Relaxed structures: I4/mmm WSi2(110) on F-43m SiGe(110)

5 cells of WSi2(110) on 4 of SiGe(110), with [001] along [1-10]; the film is strained by +0.3% and −2.3% in the plane and +0.3% along its normal. The learned potential PET-MAD placed the film on the substrate, for up to three pairs of terminations. DFT then relaxed up to 6 Å on each side of the interface, with the rest of the substrate held and the rest of the film rigid, and the same atoms of each slab alone.

The interface (48 Ge, 8 H, 108 Si and 30 W atoms), relaxed in r2SCAN+rVV10:
194
Lattice="-7.8213 0 0 -3.9106 -11.061 0 0 0 50.4" pbc="T T F"
H -9.77 -7.421 7.037
H -5.859 -7.421 7.037
H -5.859 -1.89 7.037
H -1.949 -1.89 7.037
H -7.808 -10.541 7.067
H -3.897 -10.541 7.067
H -7.808 -5.011 7.067
H -3.897 -5.011 7.067
Si -7.814 -9.662 8.275
Si -3.903 -9.662 8.275
Ge -9.769 -8.313 8.29
Ge -5.858 -8.313 8.29
Si -7.814 -4.132 8.275
Si -3.903 -4.132 8.275
Ge -5.858 -2.783 8.29
Ge -1.948 -2.783 8.29
Ge -11.725 -11.059 10.21
Ge -7.814 -11.059 10.21
Si -9.771 -6.908 10.209
Si -5.86 -6.908 10.209
Ge -7.814 -5.528 10.21
Ge -3.903 -5.528 10.21
Si -5.86 -1.377 10.209
Si -1.95 -1.377 10.209
Si -7.819 -9.677 12.162
Si -3.908 -9.677 12.162
Ge -9.773 -8.294 12.164
Ge -5.862 -8.294 12.164
Si -7.819 -4.147 12.162
Si -3.908 -4.147 12.162
Ge -5.862 -2.764 12.164
Ge -1.952 -2.764 12.164
Si -9.777 -6.913 14.118
Si -5.866 -6.913 14.118
Ge -7.821 -5.53 14.118
Ge -3.911 -5.53 14.118
Si -5.866 -1.383 14.118
Si -1.955 -1.383 14.118
Ge -3.911 0 14.118
Ge 0 0 14.118
Si -7.821 -9.678 16.074
Si -3.911 -9.678 16.074
Ge -9.777 -8.296 16.074
Ge -5.866 -8.296 16.074
Si -7.821 -4.148 16.074
Si -3.911 -4.148 16.074
Ge -5.866 -2.765 16.074
Ge -1.955 -2.765 16.074
Si -9.777 -6.913 18.029
Si -5.866 -6.913 18.029
Ge -7.821 -5.53 18.029
Ge -3.911 -5.53 18.029
Si -5.866 -1.383 18.029
Si -1.955 -1.383 18.029
Ge -3.911 0 18.029
Ge 0 0 18.029
Si -7.821 -9.678 19.984
Si -3.911 -9.678 19.984
Ge -9.777 -8.296 19.984
Ge -5.866 -8.296 19.984
Si -7.821 -4.148 19.984
Si -3.911 -4.148 19.984
Ge -5.866 -2.765 19.984
Ge -1.955 -2.765 19.984
Si -9.777 -6.913 21.939
Si -5.866 -6.913 21.939
Ge -7.821 -5.53 21.939
Ge -3.911 -5.53 21.939
Si -5.866 -1.383 21.939
Si -1.955 -1.383 21.939
Ge -3.911 0 21.939
Ge 0 0 21.939
Si -7.821 -9.678 23.895
Si -3.911 -9.678 23.895
Ge -9.777 -8.296 23.895
Ge -5.866 -8.296 23.895
Si -7.821 -4.148 23.895
Si -3.911 -4.148 23.895
Ge -5.866 -2.765 23.895
Ge -1.955 -2.765 23.895
Si -5.86 -6.894 25.824
Ge -3.918 -0.025 25.811
Si -9.799 -6.891 25.87
Ge -7.816 -5.513 25.856
Ge -3.934 -5.51 25.86
Si -5.851 -1.398 25.868
Si -1.965 -1.409 25.868
Ge -7.809 -0.022 25.859
Si -7.858 -9.579 27.636
Ge -5.839 -8.36 27.685
Si -3.894 -9.72 27.832
Si -7.782 -4.073 27.781
Ge -1.996 -2.837 27.812
Ge -9.809 -8.24 27.859
Si -3.944 -4.224 27.893
Ge -5.833 -2.681 27.914
Ge -0.096 -0.232 29.642
Ge -7.505 -10.71 29.659
Si -9.701 -6.715 29.723
Ge -7.649 -5.416 29.705
Si -6.243 -7.349 29.793
Ge -4.171 -5.835 29.765
Si -2.151 -1.54 29.79
Si -5.64 -1.097 29.846
Si -4.233 -4.496 31.841
Si -5.51 -2.446 31.824
Si -9.472 -9.002 31.935
Si -4.183 -8.999 31.931
W -6.825 -8.98 31.967
Si -8.166 -6.792 32.041
W -2.917 -6.798 32.044
Si -1.644 -4.541 31.98
Si -8.099 -2.4 31.983
W -6.823 -0.141 32.05
Si -1.576 -0.133 32.019
Si -5.527 -6.752 32.107
W -6.88 -4.598 32.125
W -2.862 -2.337 32.108
Si -4.213 -0.169 32.07
Si -8.126 -8.991 34.225
Si -5.525 -8.998 34.221
W -10.735 -8.993 34.292
Si -9.443 -6.781 34.27
W -6.832 -6.796 34.325
Si -4.218 -6.787 34.298
Si -8.143 -4.565 34.264
Si -5.521 -4.572 34.262
W -2.929 -4.584 34.3
Si -4.221 -2.356 34.259
Si -1.599 -2.364 34.258
W -6.811 -2.345 34.297
Si -5.521 -0.142 34.284
W -2.908 -0.133 34.315
Si -0.3 -0.147 34.265
Si -9.434 -8.995 36.543
Si -4.217 -8.995 36.543
Si -4.217 -4.568 36.548
Si -1.619 -4.571 36.542
Si -8.122 -2.356 36.541
Si -5.524 -2.359 36.547
W -6.826 -8.995 36.558
Si -8.127 -6.783 36.56
Si -5.529 -6.785 36.555
W -2.916 -6.784 36.564
W -6.828 -4.568 36.558
W -2.914 -2.359 36.556
W -6.825 -0.145 36.56
Si -4.211 -0.143 36.55
Si -1.614 -0.145 36.554
W -10.736 -8.995 38.821
Si -8.121 -8.996 38.821
Si -5.53 -8.996 38.821
Si -9.441 -6.784 38.821
W -6.826 -6.782 38.821
Si -4.21 -6.783 38.821
Si -8.121 -4.571 38.821
Si -5.53 -4.572 38.821
W -2.915 -4.57 38.821
W -6.826 -2.358 38.821
Si -4.21 -2.359 38.821
Si -1.62 -2.359 38.821
Si -5.53 -0.147 38.821
W -2.915 -0.146 38.821
Si -0.3 -0.147 38.821
W -6.827 -8.993 41.028
W -2.916 -6.78 41.028
W -6.827 -4.568 41.028
W -2.916 -2.356 41.028
W -6.827 -0.144 41.028
Si -9.432 -8.994 41.104
Si -4.221 -8.993 41.104
Si -8.131 -6.781 41.104
Si -5.522 -6.782 41.104
Si -9.432 -4.57 41.104
Si -4.221 -4.569 41.104
Si -8.131 -2.357 41.104
Si -5.522 -2.358 41.104
Si -4.221 -0.145 41.104
Si -1.611 -0.145 41.104
W -10.736 -8.996 43.232
W -6.826 -6.783 43.232
W -2.915 -4.571 43.232
W -6.826 -2.359 43.232
W -2.915 -0.147 43.232
Si -8.116 -8.994 43.406
Si -5.542 -8.996 43.403
Si -9.452 -6.784 43.403
Si -4.205 -6.782 43.406
Si -8.116 -4.569 43.406
Si -5.542 -4.572 43.403
Si -4.205 -2.357 43.406
Si -1.631 -2.36 43.403
Si -5.542 -0.147 43.403
Si -0.295 -0.145 43.406

The strained slab of I4/mmm WSi2(110) alone (60 Si and 30 W atoms), relaxed in r2SCAN+rVV10:
90
Lattice="-7.8213 0 0 -3.9106 -11.061 0 0 0 25.6" pbc="T T F"
Si -9.441 -8.994 7.075
Si -4.216 -8.988 7.075
Si -8.127 -6.775 7.075
Si -5.53 -6.782 7.075
Si -4.216 -4.563 7.075
Si -1.62 -4.57 7.075
Si -8.127 -2.351 7.075
Si -5.53 -2.357 7.075
Si -4.216 -0.139 7.075
Si -1.62 -0.145 7.075
W -6.829 -8.991 7.228
W -2.918 -6.779 7.228
W -6.829 -4.566 7.228
W -2.918 -2.354 7.228
W -6.829 -0.142 7.228
W -10.739 -8.991 9.413
Si -8.128 -8.991 9.359
Si -5.529 -8.99 9.359
Si -9.439 -6.778 9.359
W -6.828 -6.779 9.413
Si -4.217 -6.779 9.359
Si -8.128 -4.567 9.359
Si -5.529 -4.566 9.359
W -2.917 -4.566 9.413
W -6.828 -2.354 9.413
Si -4.217 -2.355 9.359
Si -1.618 -2.354 9.359
Si -5.529 -0.142 9.359
W -2.917 -0.142 9.413
Si -0.306 -0.142 9.359
Si -9.434 -8.992 11.65
W -6.827 -8.991 11.66
Si -4.221 -8.991 11.65
Si -8.132 -6.779 11.65
Si -5.524 -6.779 11.65
W -2.917 -6.779 11.66
Si -9.434 -4.567 11.65
W -6.827 -4.567 11.66
Si -4.221 -4.567 11.65
Si -8.132 -2.354 11.65
Si -5.524 -2.355 11.65
W -2.917 -2.355 11.66
W -6.827 -0.142 11.66
Si -4.221 -0.142 11.65
Si -1.613 -0.143 11.65
W -10.738 -8.992 13.926
Si -8.122 -8.993 13.926
Si -5.532 -8.993 13.926
Si -9.442 -6.781 13.926
W -6.827 -6.78 13.926
Si -4.212 -6.78 13.926
Si -8.122 -4.568 13.926
Si -5.532 -4.569 13.926
W -2.916 -4.567 13.926
W -6.827 -2.355 13.926
Si -4.212 -2.356 13.926
Si -1.621 -2.356 13.926
Si -5.532 -0.144 13.926
W -2.916 -0.143 13.926
Si -0.301 -0.144 13.926
W -6.828 -8.99 16.133
W -2.917 -6.777 16.133
W -6.828 -4.565 16.133
W -2.917 -2.353 16.133
W -6.828 -0.141 16.133
Si -9.434 -8.991 16.209
Si -4.222 -8.99 16.209
Si -8.133 -6.778 16.209
Si -5.523 -6.779 16.209
Si -9.434 -4.567 16.209
Si -4.222 -4.566 16.209
Si -8.133 -2.354 16.209
Si -5.523 -2.355 16.209
Si -4.222 -0.142 16.209
Si -1.613 -0.142 16.209
W -10.738 -8.993 18.337
W -6.827 -6.78 18.337
W -2.916 -4.568 18.337
W -6.827 -2.356 18.337
W -2.916 -0.144 18.337
Si -8.117 -8.991 18.511
Si -5.543 -8.993 18.508
Si -9.454 -6.781 18.508
Si -4.207 -6.779 18.511
Si -8.117 -4.566 18.511
Si -5.543 -4.569 18.508
Si -4.207 -2.354 18.511
Si -1.632 -2.357 18.508
Si -5.543 -0.144 18.508
Si -0.296 -0.142 18.511
